Relaxed structures from a DFT study of Ga on Ag's site at the top of the slip by 1/6[11-2] on (111) in Ag (Fm-3m)

They can include metastable forms and reference structures, such as a clean host or a free molecule. Learned potentials proposed many of the starting structures, and made any amorphous part.

A guest at one site (Ag107Ga), relaxed in r2SCAN with the slip held:
108
Lattice="8.7081 -5.0276 0 0 10.0552 0 0.7547 0.4357 21.4072" pbc="T T T"
Ag 5.804 -1.676 1.144
Ag 8.707 -1.676 1.145
Ag 1.453 0.839 1.141
Ag 4.355 0.838 1.146
Ag 7.255 0.838 1.145
Ag 2.904 3.352 1.146
Ag 5.807 3.353 1.148
Ag 8.708 3.352 1.145
Ag 1.451 5.864 1.144
Ag 4.353 5.865 1.145
Ag 7.257 5.866 1.145
Ag 2.902 8.379 1.145
Ag 8.71 -3.353 3.517
Ag 4.352 -0.837 3.519
Ag 7.254 -0.837 3.512
Ag 2.904 1.677 3.517
Ag 5.807 1.677 3.517
Ag 8.706 1.675 3.511
Ag 1.451 4.187 3.519
Ag 4.355 4.19 3.517
Ag 7.26 4.192 3.521
Ag 2.902 6.7 3.512
Ag 5.803 6.702 3.511
Ag 1.451 9.22 3.517
Ag 7.246 -2.511 5.875
Ag 2.897 0.007 5.893
Ag 5.8 0.003 5.891
Ag 8.704 -0.003 5.884
Ag 1.454 2.506 5.893
Ag 4.363 2.519 5.887
Ag 7.262 2.517 5.891
Ag 2.902 5.021 5.891
Ag 5.811 5.03 5.891
Ag 8.718 5.033 5.902
Ag 1.449 7.531 5.875
Ag 4.35 7.539 5.884
Ag 8.711 -1.684 8.24
Ga 1.45 0.837 8.229
Ag 2.897 8.386 8.24
Ag 5.805 -1.675 8.257
Ag 4.33 0.838 8.268
Ag 7.256 0.842 8.258
Ag 2.891 3.331 8.268
Ag 5.807 3.353 8.263
Ag 8.722 3.371 8.267
Ag 1.452 5.865 8.257
Ag 4.357 5.863 8.258
Ag 7.28 5.868 8.267
Ag 2.194 -0.379 10.641
Ag 0.769 2.09 10.641
Ag 6.557 -2.917 10.698
Ag 5.111 -0.403 10.7
Ag 8.018 -0.414 10.689
Ag 3.682 2.126 10.724
Ag 6.563 2.105 10.701
Ag 2.207 4.628 10.7
Ag 5.105 4.631 10.701
Ag 7.989 4.613 10.723
Ag 0.752 7.137 10.698
Ag 3.651 7.15 10.689
Ag 5.109 -2.079 13.067
Ag 8.019 -2.084 13.052
Ag 0.758 0.438 13.054
Ag 3.653 0.431 13.061
Ag 6.562 0.432 13.067
Ag 2.2 2.948 13.061
Ag 8.012 2.946 13.077
Ag 5.113 2.952 13.081
Ag 0.754 5.464 13.067
Ag 3.655 5.467 13.067
Ag 6.557 5.465 13.077
Ag 2.204 7.987 13.052
Ag 8.013 -3.754 15.435
Ag 3.658 -1.241 15.434
Ag 6.563 -1.243 15.433
Ag 2.207 1.274 15.436
Ag 5.109 1.27 15.437
Ag 8.011 1.272 15.438
Ag 0.754 3.788 15.434
Ag 3.654 3.789 15.437
Ag 6.56 3.788 15.444
Ag 2.205 6.305 15.433
Ag 5.107 6.301 15.438
Ag 0.756 8.817 15.435
Ag 6.56 -2.917 17.808
Ag 2.207 -0.403 17.808
Ag 5.11 -0.404 17.806
Ag 8.011 -0.402 17.807
Ag 0.754 2.113 17.808
Ag 3.659 2.112 17.808
Ag 6.56 2.11 17.81
Ag 2.206 4.628 17.806
Ag 5.107 4.627 17.81
Ag 8.011 4.625 17.811
Ag 0.753 7.14 17.808
Ag 3.657 7.139 17.807
Ag 5.108 -2.08 20.18
Ag 8.011 -2.078 20.181
Ag 0.755 0.436 20.18
Ag 3.66 0.435 20.178
Ag 6.561 0.436 20.18
Ag 8.011 2.949 20.182
Ag 2.207 2.952 20.178
Ag 5.11 2.95 20.182
Ag 0.752 5.463 20.18
Ag 3.658 5.464 20.18
Ag 6.559 5.464 20.182
Ag 2.206 7.976 20.181

A guest at one site (Ag107Ga), relaxed in r2SCAN with the slip held:
108
Lattice="8.7081 -5.0276 0 0 10.0552 0 0.7547 0.4357 21.4072" pbc="T T T"
Ag 5.806 -1.678 1.143
Ag 8.706 -1.676 1.142
Ag 1.454 0.84 1.147
Ag 4.354 0.839 1.145
Ag 7.254 0.84 1.148
Ag 2.904 3.351 1.145
Ag 5.805 3.351 1.146
Ag 8.71 3.352 1.143
Ag 1.45 5.867 1.143
Ag 4.354 5.862 1.148
Ag 7.258 5.867 1.143
Ag 2.902 8.378 1.142
Ag 8.712 -3.349 3.516
Ag 4.354 -0.846 3.507
Ag 7.252 -0.836 3.516
Ag 2.914 1.682 3.526
Ag 5.796 1.682 3.526
Ag 8.704 1.678 3.516
Ag 1.444 4.193 3.507
Ag 4.355 4.179 3.526
Ag 7.264 4.194 3.507
Ag 2.902 6.699 3.516
Ag 5.805 6.699 3.516
Ag 1.455 9.219 3.516
Ag 7.257 -2.514 5.884
Ag 2.911 0.014 5.885
Ag 5.797 0.015 5.884
Ag 8.708 0 5.885
Ag 1.468 2.514 5.885
Ga 4.354 2.514 5.887
Ag 7.24 2.514 5.885
Ag 2.911 5.013 5.884
Ag 5.797 5.013 5.885
Ag 8.708 5.028 5.884
Ag 1.451 7.542 5.884
Ag 4.354 7.541 5.885
Ag 4.353 0.848 8.244
Ag 2.911 3.346 8.244
Ag 5.793 3.345 8.246
Ag 5.807 -1.671 8.253
Ag 8.713 -1.677 8.254
Ag 1.443 0.833 8.263
Ag 7.264 0.835 8.263
Ag 8.704 3.35 8.254
Ag 1.456 5.864 8.253
Ag 4.355 5.873 8.263
Ag 7.253 5.863 8.254
Ag 2.904 8.384 8.254
Ag 6.56 -2.915 10.694
Ag 2.206 -0.403 10.696
Ag 5.107 -0.399 10.69
Ag 8.013 -0.404 10.698
Ag 0.754 2.112 10.696
Ag 3.657 2.111 10.693
Ag 6.559 2.113 10.694
Ag 2.208 4.622 10.69
Ag 5.11 4.624 10.694
Ag 8.011 4.625 10.695
Ag 0.756 7.139 10.694
Ag 3.657 7.141 10.698
Ag 5.11 -2.077 13.065
Ag 8.011 -2.078 13.065
Ag 0.754 0.435 13.065
Ag 3.656 0.435 13.066
Ag 6.56 0.436 13.065
Ag 2.205 2.949 13.066
Ag 5.108 2.949 13.068
Ag 8.012 2.949 13.066
Ag 0.756 5.463 13.065
Ag 3.658 5.464 13.065
Ag 6.56 5.464 13.066
Ag 2.206 7.977 13.065
Ag 8.011 -3.753 15.437
Ag 3.656 -1.241 15.437
Ag 6.561 -1.241 15.436
Ag 2.205 1.273 15.438
Ag 5.109 1.272 15.438
Ag 8.013 1.273 15.436
Ag 0.754 3.787 15.437
Ag 3.656 3.789 15.438
Ag 6.561 3.788 15.437
Ag 2.206 6.302 15.436
Ag 5.109 6.303 15.436
Ag 0.756 8.814 15.437
Ag 6.561 -2.916 17.81
Ag 2.206 -0.403 17.811
Ag 5.109 -0.403 17.809
Ag 8.011 -0.403 17.81
Ag 0.754 2.112 17.811
Ag 3.656 2.111 17.809
Ag 6.562 2.111 17.808
Ag 2.205 4.626 17.809
Ag 5.109 4.627 17.808
Ag 8.012 4.626 17.81
Ag 0.755 7.14 17.81
Ag 3.656 7.139 17.81
Ag 5.109 -2.079 20.182
Ag 8.011 -2.079 20.182
Ag 0.756 0.436 20.182
Ag 3.658 0.435 20.181
Ag 6.56 0.435 20.181
Ag 5.11 2.95 20.177
Ag 8.012 2.95 20.182
Ag 2.206 2.951 20.181
Ag 0.754 5.464 20.182
Ag 3.656 5.464 20.181
Ag 6.561 5.464 20.182
Ag 2.205 7.977 20.182

A guest at one site (Ag107Ga), relaxed in r2SCAN with the slip held:
108
Lattice="8.7081 -5.0276 0 0 10.0552 0 0.7547 0.4357 21.4072" pbc="T T T"
Ag 5.801 -1.674 1.145
Ag 8.701 -1.672 1.136
Ag 7.252 0.84 1.146
Ag 5.813 3.356 1.136
Ag 8.712 3.354 1.145
Ag 1.451 5.861 1.145
Ag 4.354 5.861 1.146
Ag 7.261 5.868 1.145
Ag 2.903 8.371 1.136
Ag 1.462 0.844 1.155
Ag 4.345 0.844 1.155
Ag 2.903 3.341 1.155
Ag 8.725 -3.352 3.514
Ag 4.345 -0.823 3.514
Ag 7.257 -0.838 3.514
Ga 2.903 1.676 3.514
Ag 5.789 1.676 3.514
Ag 8.708 1.676 3.514
Ag 1.46 4.175 3.514
Ag 4.346 4.175 3.514
Ag 7.257 4.19 3.514
Ag 2.903 6.703 3.514
Ag 5.805 6.703 3.514
Ag 1.46 9.232 3.514
Ag 7.261 -2.516 5.882
Ag 2.902 0.011 5.872
Ag 5.813 -0.004 5.891
Ag 8.713 -0.001 5.882
Ag 1.46 2.508 5.872
Ag 4.343 2.507 5.874
Ag 7.253 2.511 5.883
Ag 2.903 5.036 5.891
Ag 5.801 5.025 5.883
Ag 8.701 5.023 5.892
Ag 1.452 7.546 5.882
Ag 4.355 7.546 5.882
Ag 5.807 -1.677 8.256
Ag 8.711 -1.678 8.251
Ag 1.452 0.838 8.253
Ag 4.353 0.838 8.255
Ag 7.259 0.838 8.257
Ag 2.902 3.351 8.255
Ag 5.803 3.35 8.252
Ag 8.707 3.35 8.256
Ag 1.451 5.868 8.256
Ag 4.355 5.867 8.257
Ag 7.255 5.865 8.256
Ag 2.902 8.382 8.251
Ag 6.56 -2.916 10.693
Ag 2.205 -0.403 10.694
Ag 5.11 -0.402 10.694
Ag 8.013 -0.403 10.693
Ag 0.753 2.111 10.694
Ag 3.657 2.112 10.697
Ag 6.56 2.111 10.694
Ag 2.207 4.626 10.694
Ag 5.109 4.626 10.694
Ag 8.011 4.625 10.694
Ag 0.755 7.139 10.693
Ag 3.658 7.141 10.693
Ag 5.11 -2.078 13.066
Ag 8.011 -2.079 13.066
Ag 0.753 0.435 13.067
Ag 3.658 0.434 13.067
Ag 6.562 0.436 13.065
Ag 8.012 2.948 13.066
Ag 2.205 2.951 13.067
Ag 5.11 2.95 13.066
Ag 0.755 5.464 13.066
Ag 3.658 5.465 13.065
Ag 6.56 5.465 13.066
Ag 2.205 7.977 13.066
Ag 8.01 -3.753 15.439
Ag 3.657 -1.241 15.438
Ag 6.56 -1.241 15.439
Ag 2.205 1.273 15.438
Ag 5.111 1.273 15.437
Ag 8.012 1.274 15.439
Ag 0.754 3.788 15.438
Ag 3.658 3.79 15.437
Ag 6.561 3.788 15.438
Ag 2.205 6.301 15.439
Ag 5.109 6.302 15.439
Ag 0.755 8.814 15.439
Ag 6.559 -2.916 17.811
Ag 2.207 -0.403 17.81
Ag 5.109 -0.403 17.81
Ag 8.01 -0.402 17.811
Ag 0.754 2.113 17.81
Ag 3.658 2.112 17.806
Ag 6.561 2.112 17.811
Ag 2.205 4.626 17.81
Ag 5.109 4.626 17.811
Ag 8.013 4.626 17.811
Ag 0.754 7.139 17.811
Ag 3.657 7.138 17.811
Ag 5.109 -2.08 20.18
Ag 8.01 -2.078 20.179
Ag 0.758 0.438 20.183
Ag 3.658 0.437 20.181
Ag 6.557 0.438 20.184
Ag 2.207 2.949 20.181
Ag 5.108 2.949 20.182
Ag 8.013 2.95 20.18
Ag 0.753 5.465 20.18
Ag 3.657 5.46 20.184
Ag 6.561 5.465 20.18
Ag 2.205 7.976 20.179

A guest at one site (Ag107Ga), relaxed in r2SCAN with the slip held:
108
Lattice="8.7081 -5.0276 0 0 10.0552 0 0.7547 0.4357 21.4072" pbc="T T T"
Ag 5.805 -1.676 1.143
Ag 8.717 -1.691 1.143
Ga 1.451 0.838 1.143
Ag 4.337 0.838 1.143
Ag 7.257 0.838 1.143
Ag 2.894 3.337 1.143
Ag 5.805 3.352 1.143
Ag 8.717 3.366 1.143
Ag 1.451 5.866 1.143
Ag 4.354 5.866 1.143
Ag 7.273 5.866 1.143
Ag 2.894 8.394 1.143
Ag 8.717 -3.358 3.502
Ag 4.361 -0.842 3.521
Ag 7.261 -0.84 3.512
Ag 2.892 1.67 3.502
Ag 5.802 1.673 3.512
Ag 8.709 1.681 3.512
Ag 1.452 4.198 3.521
Ag 4.35 4.188 3.512
Ag 7.249 4.185 3.521
Ag 2.904 6.708 3.512
Ag 5.81 6.701 3.512
Ag 1.451 9.228 3.502
Ag 7.26 -2.516 5.88
Ag 2.901 0 5.883
Ag 5.807 0 5.885
Ag 8.708 0.002 5.884
Ag 1.451 2.513 5.883
Ag 4.351 2.512 5.881
Ag 7.255 2.512 5.885
Ag 2.904 5.029 5.885
Ag 5.803 5.027 5.885
Ag 8.709 5.028 5.882
Ag 1.451 7.545 5.88
Ag 4.356 7.54 5.884
Ag 5.806 -1.677 8.253
Ag 8.708 -1.675 8.254
Ag 1.451 0.837 8.259
Ag 4.355 0.837 8.254
Ag 7.257 0.838 8.254
Ag 2.902 3.353 8.254
Ag 5.805 3.351 8.254
Ag 8.707 3.351 8.254
Ag 1.451 5.867 8.253
Ag 4.355 5.866 8.254
Ag 7.256 5.865 8.254
Ag 2.904 8.379 8.254
Ag 6.559 -2.917 10.694
Ag 2.207 -0.404 10.697
Ag 5.11 -0.402 10.694
Ag 8.011 -0.401 10.695
Ag 0.754 2.113 10.697
Ag 3.658 2.112 10.694
Ag 6.561 2.111 10.694
Ag 2.207 4.627 10.694
Ag 5.108 4.627 10.694
Ag 8.01 4.625 10.695
Ag 0.754 7.139 10.694
Ag 3.658 7.138 10.695
Ag 5.108 -2.079 13.068
Ag 8.01 -2.078 13.068
Ag 0.754 0.435 13.067
Ag 3.66 0.435 13.066
Ag 6.561 0.436 13.068
Ag 8.011 2.948 13.069
Ag 2.207 2.952 13.066
Ag 5.11 2.95 13.068
Ag 0.753 5.464 13.068
Ag 3.658 5.464 13.068
Ag 6.559 5.464 13.069
Ag 2.206 7.976 13.068
Ag 8.011 -3.753 15.439
Ag 3.657 -1.241 15.439
Ag 6.559 -1.24 15.44
Ag 2.207 1.274 15.435
Ag 5.109 1.274 15.44
Ag 8.011 1.273 15.44
Ag 0.754 3.788 15.439
Ag 3.658 3.788 15.44
Ag 6.561 3.788 15.44
Ag 2.206 6.3 15.44
Ag 5.108 6.301 15.44
Ag 0.756 8.814 15.439
Ag 6.558 -2.916 17.808
Ag 2.206 -0.401 17.81
Ag 5.106 -0.4 17.814
Ag 8.01 -0.401 17.809
Ag 0.756 2.111 17.81
Ag 3.657 2.111 17.812
Ag 6.562 2.112 17.809
Ag 2.206 4.622 17.814
Ag 5.11 4.627 17.809
Ag 8.014 4.627 17.813
Ag 0.754 7.138 17.808
Ag 3.658 7.137 17.809
Ag 5.104 -2.076 20.182
Ag 8.004 -2.074 20.173
Ag 0.766 0.442 20.191
Ag 3.648 0.442 20.192
Ag 6.556 0.438 20.183
Ag 2.207 2.939 20.192
Ag 5.116 2.954 20.173
Ag 8.015 2.952 20.182
Ag 0.754 5.459 20.182
Ag 3.657 5.459 20.183
Ag 6.564 5.466 20.182
Ag 2.206 7.969 20.173

A guest at one site (Ag107Ga), relaxed in r2SCAN with the slip held:
108
Lattice="8.7081 -5.0276 0 0 10.0552 0 0.7547 0.4357 21.4072" pbc="T T T"
Ag 5.81 -1.678 1.14
Ag 8.708 -1.668 1.15
Ag 1.44 0.832 1.131
Ag 4.35 0.835 1.141
Ag 7.257 0.843 1.14
Ag 2.899 3.35 1.141
Ag 5.798 3.347 1.15
Ag 8.708 3.363 1.131
Ag 1.452 5.87 1.14
Ag 4.358 5.863 1.14
Ag 7.266 5.86 1.131
Ag 2.91 8.376 1.15
Ag 8.708 -3.353 3.513
Ag 4.356 -0.838 3.515
Ag 7.256 -0.836 3.513
Ag 2.9 1.674 3.511
Ag 5.804 1.675 3.514
Ag 8.708 1.679 3.509
Ag 1.452 4.191 3.515
Ag 4.352 4.189 3.514
Ag 7.257 4.19 3.511
Ag 2.905 6.702 3.513
Ag 5.808 6.702 3.509
Ag 1.45 9.218 3.513
Ag 7.257 -2.513 5.883
Ag 2.903 -0.001 5.883
Ag 5.806 0 5.882
Ag 8.708 0.001 5.882
Ag 1.451 2.515 5.883
Ag 4.353 2.513 5.882
Ag 7.256 2.514 5.883
Ag 2.903 5.028 5.882
Ag 5.805 5.027 5.883
Ag 8.707 5.027 5.887
Ag 1.452 7.541 5.883
Ag 4.355 7.541 5.882
Ag 5.806 -1.675 8.255
Ag 8.708 -1.675 8.255
Ag 1.453 0.839 8.256
Ag 4.355 0.837 8.255
Ag 7.256 0.838 8.255
Ag 8.708 3.35 8.257
Ag 2.903 3.353 8.255
Ag 5.805 3.351 8.256
Ag 1.453 5.865 8.255
Ag 4.353 5.865 8.255
Ag 7.255 5.866 8.257
Ag 2.904 8.379 8.255
Ag 6.559 -2.915 10.697
Ag 2.208 -0.403 10.695
Ag 5.11 -0.401 10.697
Ag 8.01 -0.402 10.697
Ag 0.755 2.114 10.695
Ag 3.658 2.112 10.695
Ag 6.56 2.11 10.697
Ag 2.207 4.626 10.697
Ag 5.108 4.626 10.697
Ag 8.01 4.625 10.696
Ag 0.755 7.138 10.697
Ag 3.657 7.138 10.697
Ag 5.108 -2.077 13.069
Ag 8.01 -2.078 13.069
Ag 0.755 0.436 13.065
Ag 3.658 0.436 13.069
Ag 6.56 0.436 13.07
Ag 2.207 2.95 13.069
Ag 8.012 2.949 13.069
Ag 5.11 2.95 13.069
Ag 0.755 5.462 13.069
Ag 3.657 5.463 13.07
Ag 6.56 5.465 13.069
Ag 2.206 7.976 13.069
Ag 8.013 -3.754 15.439
Ag 3.654 -1.238 15.442
Ag 6.558 -1.239 15.438
Ag 2.206 1.273 15.44
Ag 5.111 1.274 15.438
Ag 8.011 1.272 15.437
Ag 0.755 3.784 15.442
Ag 3.659 3.789 15.438
Ag 6.563 3.789 15.441
Ag 2.206 6.299 15.438
Ag 5.107 6.301 15.437
Ag 0.755 8.816 15.439
Ag 6.553 -2.912 17.802
Ag 2.197 -0.396 17.821
Ag 5.104 -0.4 17.812
Ag 8.011 -0.407 17.811
Ag 0.755 2.101 17.821
Ag 3.665 2.116 17.802
Ag 6.564 2.114 17.811
Ag 2.206 4.621 17.812
Ag 5.113 4.628 17.811
Ag 8.022 4.632 17.821
Ag 0.754 7.131 17.802
Ag 3.653 7.141 17.811
Ag 5.109 -2.078 20.18
Ag 8.02 -2.093 20.18
Ga 0.755 0.436 20.18
Ag 3.641 0.436 20.18
Ag 6.56 0.436 20.18
Ag 2.198 2.935 20.18
Ag 5.109 2.95 20.18
Ag 8.02 2.964 20.179
Ag 0.755 5.463 20.18
Ag 3.657 5.463 20.18
Ag 6.577 5.463 20.179
Ag 2.197 7.992 20.18
